Relaxed surfaces of TiTaC2 (I41/amd)

Miller indices refer to the conventional cell with roughly a = 4.4 Å, c = 8.8 Å. A slab's termination, or an adsorbate's site, needn't be the most stable one. Unless it was free, the lattice is the bulk crystal's, which may come from another functional.

A (001) slab (12 C, 6 Ta and 6 Ti atoms), relaxed in r2SCAN:
24
Lattice="4.3971 0 0 0 4.3971 0 0 0 25.9412" pbc="T T F"
C 2.199 0 7.446
C 0 2.199 7.44
Ta 0 0 7.582
Ti 2.199 2.199 7.583
C 2.199 2.199 9.648
C 0 0 9.654
Ti 2.199 0 9.724
Ta 0 2.199 9.7
Ti 0 0 11.867
C 2.199 0 11.854
C 0 2.199 11.896
Ta 2.199 2.199 11.871
C 0 0 14.045
Ta 2.199 0 14.07
Ti 0 2.199 14.074
C 2.199 2.199 14.087
Ta 0 0 16.241
Ti 2.199 2.199 16.217
C 2.199 0 16.294
C 0 2.199 16.287
Ti 2.199 0 18.358
Ta 0 2.199 18.359
C 0 0 18.502
C 2.199 2.199 18.495

A (100) slab (20 C, 10 Ta and 10 Ti atoms), relaxed in r2SCAN:
40
Lattice="4.3971 0 0 0 8.8089 0 0 0 23.6942" pbc="T T F"
C 2.199 0.006 7.442
C 0 2.196 7.442
C 2.199 4.395 7.428
C 0 6.616 7.428
Ti 0 0.006 7.562
Ti 2.199 2.197 7.562
Ta 0 4.398 7.587
Ta 2.199 6.613 7.587
C 2.199 2.221 9.628
C 0 4.42 9.62
C 2.199 6.592 9.62
C 0 8.79 9.628
Ta 2.199 0.028 9.708
Ta 0 2.174 9.708
Ti 2.199 4.369 9.716
Ti 0 6.642 9.716
C 2.199 0.015 11.847
C 0 2.188 11.847
Ti 2.199 2.206 11.847
Ta 0 4.41 11.847
C 2.199 4.388 11.847
C 0 6.623 11.847
Ta 2.199 6.601 11.847
Ti 0 8.805 11.847
Ta 2.199 0.028 13.987
Ta 0 2.174 13.987
Ti 2.199 4.369 13.978
Ti 0 6.642 13.978
C 2.199 2.221 14.066
C 0 4.42 14.074
C 2.199 6.592 14.074
C 0 8.79 14.066
Ti 0 0.006 16.132
Ti 2.199 2.197 16.132
Ta 0 4.398 16.107
Ta 2.199 6.613 16.107
C 2.199 0.006 16.252
C 0 2.196 16.252
C 2.199 4.395 16.266
C 0 6.616 16.266
